Relaxed surfaces of TiNb2V2O6 (Cmcm)

Miller indices refer to the conventional cell with roughly a = 8.8 Å, b = 5.1 Å, c = 10.8 Å. A slab's termination, or an adsorbate's site, needn't be the most stable one. Unless it was free, the lattice is the bulk crystal's, which may come from another functional.

A (310) slab (20 Nb, 60 O, 10 Ti and 20 V atoms), relaxed in r2SCAN+U:
110
Lattice="8.6848 0 0 0 10.8837 0 0 0 28.1835" pbc="T T F"
Nb 2.839 2.721 7.506
Nb 0.058 2.721 7.595
Ti 5.806 2.721 7.565
O 4.327 1.326 8.288
O 1.512 1.389 8.293
O 7.183 1.417 8.275
O 7.183 4.025 8.275
O 1.512 4.052 8.293
O 4.327 4.116 8.288
V 5.811 0.008 9.15
V 5.811 5.434 9.15
V 2.855 5.468 9.192
V 2.855 10.857 9.192
O 4.35 6.853 9.829
O 4.35 9.472 9.829
Ti 1.42 2.721 9.98
Nb 4.334 2.721 9.967
Nb 7.255 2.721 9.953
O 7.158 6.827 9.965
O 1.523 6.855 9.989
O 1.523 9.471 9.989
O 7.158 9.499 9.965
Nb 0 8.163 10.62
Ti 2.901 8.163 10.713
Nb 5.724 8.163 10.695
O 2.836 1.388 10.755
O 5.817 1.38 10.772
O 2.836 4.054 10.755
O 5.817 4.062 10.772
O 0.001 1.378 10.865
O 0.001 4.063 10.865
V 1.441 5.455 11.584
V 7.221 5.453 11.598
V 1.441 10.87 11.584
V 7.221 10.872 11.598
O 8.66 6.869 12.305
O 8.66 9.456 12.305
Ti 5.763 2.721 12.45
O 2.844 6.836 12.409
O 5.841 6.86 12.42
O 2.844 9.489 12.409
O 5.841 9.465 12.42
Nb 2.911 2.721 12.451
Nb 8.678 2.721 12.501
Nb 1.413 8.163 13.228
Nb 4.328 8.163 13.194
Ti 7.247 8.163 13.216
O 1.484 1.385 13.289
O 4.345 1.388 13.337
O 7.158 1.395 13.258
O 7.158 4.046 13.258
O 1.484 4.056 13.289
O 4.345 4.054 13.337
V 2.883 0.004 14.101
V 2.883 5.438 14.101
V 5.777 5.446 14.082
V 5.777 10.88 14.082
O 4.315 6.83 14.846
O 4.315 9.496 14.846
O 1.501 6.837 14.925
O 7.176 6.827 14.894
O 1.501 9.488 14.925
O 7.176 9.498 14.894
Ti 1.413 2.721 14.967
Nb 4.331 2.721 14.989
Nb 7.246 2.721 14.955
Ti 2.896 8.163 15.733
Nb 5.748 8.163 15.732
Nb 8.667 8.163 15.681
O 2.818 1.418 15.763
O 5.816 1.394 15.774
O 2.818 4.024 15.763
O 5.816 4.047 15.774
O 0 1.427 15.878
O 0 4.014 15.878
V 1.439 0.012 16.585
V 7.219 0.013 16.599
V 1.439 5.43 16.585
V 7.219 5.429 16.599
O 8.659 6.82 17.317
O 8.659 9.505 17.317
O 2.842 6.821 17.411
O 5.823 6.83 17.428
O 2.842 9.504 17.411
O 5.823 9.496 17.428
Nb 2.936 2.721 17.488
Ti 5.759 2.721 17.47
Nb 8.66 2.721 17.563
O 1.501 1.385 18.218
O 7.137 1.413 18.194
O 7.137 4.029 18.194
O 1.501 4.057 18.218
Nb 1.404 8.163 18.229
Nb 4.325 8.163 18.216
Ti 7.24 8.163 18.203
O 4.31 1.411 18.353
O 4.31 4.03 18.353
V 5.805 0.027 18.991
V 2.849 5.45 19.033
V 5.805 5.415 18.991
V 2.849 10.876 19.033
O 4.332 6.768 19.895
O 7.148 6.831 19.889
O 1.477 6.858 19.908
O 1.477 9.467 19.908
O 7.148 9.494 19.889
O 4.332 9.557 19.895
Ti 2.854 8.163 20.618
Nb 8.601 8.163 20.588
Nb 5.821 8.163 20.677

A (010) slab (20 Nb, 60 O, 10 Ti and 20 V atoms), relaxed in r2SCAN+U:
110
Lattice="8.6941 0 0 0 10.8837 0 0 0 28.1789" pbc="T T F"
Nb 1.374 8.163 7.523
Nb 7.334 8.163 7.518
Ti 4.318 8.163 7.583
O 5.884 6.845 8.231
O 5.884 9.48 8.231
O 8.687 6.727 8.287
O 2.819 6.851 8.26
O 2.819 9.474 8.26
O 8.687 9.598 8.287
V 1.488 0.009 9.169
V 7.192 0.015 9.155
V 1.488 5.433 9.169
V 7.192 5.427 9.155
O 8.691 1.405 9.846
O 8.691 4.037 9.846
Nb 2.918 8.163 9.939
Nb 5.773 8.163 9.917
O 2.819 1.401 9.993
O 5.869 1.403 9.991
O 2.819 4.041 9.993
O 5.869 4.039 9.991
Ti 0.01 8.163 9.987
Ti 4.346 2.721 10.642
Nb 1.426 2.721 10.727
Nb 7.266 2.721 10.726
O 7.213 6.823 10.735
O 7.213 9.502 10.735
O 1.484 6.819 10.751
O 1.484 9.507 10.751
O 4.351 6.836 10.867
O 4.351 9.49 10.867
V 2.9 0.017 11.593
V 5.798 0.014 11.585
V 2.9 5.425 11.593
V 5.798 5.428 11.585
O 4.35 1.425 12.293
O 4.35 4.017 12.293
O 1.475 1.409 12.432
O 7.219 1.408 12.431
O 1.475 4.033 12.432
O 7.219 4.034 12.431
Nb 1.43 8.163 12.44
Nb 7.266 8.163 12.432
Ti 4.349 8.163 12.471
Ti 0 2.721 13.209
Nb 2.926 2.721 13.243
Nb 5.772 2.721 13.245
O 5.831 6.827 13.247
O 5.831 9.499 13.247
O 2.869 6.827 13.253
O 2.869 9.499 13.253
O 0 6.836 13.36
O 0 9.489 13.36
V 1.445 0 14.089
V 7.25 0 14.089
V 1.445 5.442 14.089
V 7.25 5.442 14.089
O 0 1.395 14.819
O 0 4.047 14.819
O 2.869 1.385 14.926
O 5.831 1.385 14.932
O 2.869 4.057 14.926
O 5.831 4.057 14.932
Nb 2.926 8.163 14.936
Nb 5.772 8.163 14.934
Ti 0 8.163 14.97
Nb 1.43 2.721 15.739
Ti 4.349 2.721 15.708
Nb 7.266 2.721 15.747
O 7.219 6.85 15.748
O 1.475 6.851 15.747
O 1.475 9.475 15.747
O 7.219 9.476 15.748
O 4.35 6.867 15.886
O 4.35 9.459 15.886
V 2.9 5.458 16.586
V 5.798 5.456 16.594
V 2.9 10.867 16.586
V 5.798 10.87 16.594
O 4.351 1.394 17.312
O 4.351 4.048 17.312
O 1.484 1.377 17.428
O 7.213 1.381 17.444
O 1.484 4.065 17.428
O 7.213 4.061 17.444
Nb 1.426 8.163 17.452
Ti 4.346 8.163 17.537
Nb 7.266 8.163 17.453
Ti 0.01 2.721 18.192
Nb 2.918 2.721 18.24
O 2.819 6.843 18.186
O 5.869 6.845 18.188
O 2.819 9.483 18.186
O 5.869 9.481 18.188
Nb 5.773 2.721 18.262
O 8.691 6.846 18.332
O 8.691 9.479 18.332
V 1.488 5.451 19.01
V 7.192 5.457 19.024
V 1.488 10.874 19.01
V 7.192 10.869 19.024
O 8.687 1.285 19.892
O 2.819 1.409 19.919
O 5.884 1.403 19.948
O 2.819 4.032 19.919
O 5.884 4.039 19.948
O 8.687 4.157 19.892
Ti 4.318 2.721 20.596
Nb 1.374 2.721 20.656
Nb 7.334 2.721 20.661

A (001) slab (4 Nb, 12 O, 2 Ti and 4 V atoms), relaxed in r2SCAN+U:
22
Lattice="5.0178 0 0 -2.5142 4.3424 0 0 0 25.6637" pbc="T T F"
V 2.492 1.452 7.687
O 1.678 0.053 8.81
O 4.147 1.458 8.786
O 1.669 2.848 8.806
Ti 0.813 1.441 10.109
Nb -1.677 2.923 10.111
Nb 0.851 4.335 10.111
O -0.851 1.492 11.446
O 1.63 2.825 11.436
O 1.718 0.016 11.451
V 2.503 1.451 12.83
V 0.001 2.891 12.833
O 0.874 1.517 14.226
O 3.355 2.85 14.217
O 0.786 4.326 14.212
Nb 1.653 0.007 15.552
Nb 4.181 1.42 15.551
Ti 1.691 2.901 15.553
O 0.835 1.494 16.857
O -1.643 2.884 16.877
O 0.826 4.29 16.853
V 0.012 2.891 17.976

A (311) slab (20 Nb, 60 O, 10 Ti and 20 V atoms, net moment 2 μB), relaxed in r2SCAN+U with the first 44 atoms held:
110
Lattice="8.6848 0 0 4.3455 11.1691 0 0 0 27.8911" pbc="T T F"
Ti 2.905 6.449 11.894
Nb 5.756 6.449 11.894
Nb 8.674 6.458 11.856
V 1.441 3.613 12.083
V 7.226 3.611 12.091
Nb 2.91 0.775 12.28
Ti 5.761 0.775 12.28
Nb 8.677 0.767 12.318
O 5.83 10.456 12.794
O 11.502 10.474 12.769
O 8.69 10.443 12.852
O 2.837 4.772 13.225
O 8.661 4.786 13.167
O 5.85 4.777 13.255
V 7.226 8.914 13.313
V 10.125 8.916 13.305
O 1.484 1.888 13.393
O 7.156 1.883 13.363
O 4.344 1.875 13.452
O 5.85 7.356 13.85
O 8.661 7.387 13.766
O 11.522 7.373 13.825
Nb 4.328 5.894 14.301
Ti 7.244 5.885 14.338
Nb 10.096 5.885 14.339
V 2.88 3.048 14.536
V 5.78 3.049 14.528
Ti 1.416 0.212 14.725
Nb 7.249 0.212 14.724
Nb 4.332 0.203 14.762
O 7.156 9.91 15.214
O 10.169 9.893 15.239
O 4.344 9.879 15.297
O 4.316 4.222 15.612
O 7.176 4.209 15.67
O 10.189 4.214 15.7
O 2.811 1.32 15.808
O 5.823 1.325 15.838
V 5.78 8.352 15.75
V 11.565 8.35 15.758
O 8.684 1.311 15.897
O 4.316 6.823 16.211
O 7.176 6.81 16.269
O 10.189 6.792 16.294
Nb 2.859 1.842 7.491
Ti 5.75 1.842 7.508
Nb 8.715 1.816 7.539
O 4.349 0.335 7.932
O 1.481 0.393 7.946
O 7.164 0.428 7.869
O 7.193 2.95 8.41
O 1.451 2.937 8.505
O 4.355 3.019 8.512
O 2.832 5.972 8.484
O 5.872 6.001 8.503
V 7.228 9.962 8.495
V 10.164 9.992 8.47
O 8.696 8.42 8.742
O 5.868 8.525 9.015
O 11.54 8.547 8.976
Nb 4.353 7.083 9.359
V 5.854 4.227 9.544
Ti 7.189 7.043 9.471
Nb 10.128 7.039 9.465
V 2.841 4.213 9.566
Nb 7.236 1.327 9.84
Ti 1.415 1.315 9.875
Nb 4.338 1.332 9.874
O 7.179 11.03 10.324
O 10.165 11.015 10.343
O 4.337 11.001 10.424
O 4.327 5.397 10.672
O 7.187 5.345 10.777
O 10.198 5.349 10.814
O 2.819 2.44 10.912
O 5.83 2.445 10.933
V 5.781 9.471 10.869
V 11.565 9.456 10.878
O 8.681 2.429 11.007
O 4.323 7.942 11.299
O 7.185 7.945 11.387
O 10.18 7.916 11.412
Ti 2.91 5.334 16.747
Nb 8.665 5.347 16.743
Nb 5.748 5.321 16.788
V 1.431 2.468 16.961
V 7.234 2.466 16.979
Nb 7.275 10.795 17.197
Ti 10.107 10.799 17.186
Nb 4.319 10.792 17.252
O 5.838 9.339 17.619
O 11.486 9.37 17.603
O 8.647 9.314 17.748
O 8.668 3.646 18.022
O 2.85 3.679 17.993
O 5.853 3.642 18.089
V 10.16 7.839 18.112
O 7.154 0.728 18.176
O 1.495 0.752 18.202
V 7.17 7.784 18.152
O 4.316 0.683 18.329
O 2.821 6.224 18.715
O 8.677 6.346 18.699
O 5.812 6.188 18.757
Ti 7.258 4.779 19.134
Nb 10.133 4.766 19.118
V 5.734 1.941 19.207
V 2.884 2.04 19.241
Nb 4.265 4.739 19.156
O 4.374 3.03 20.209
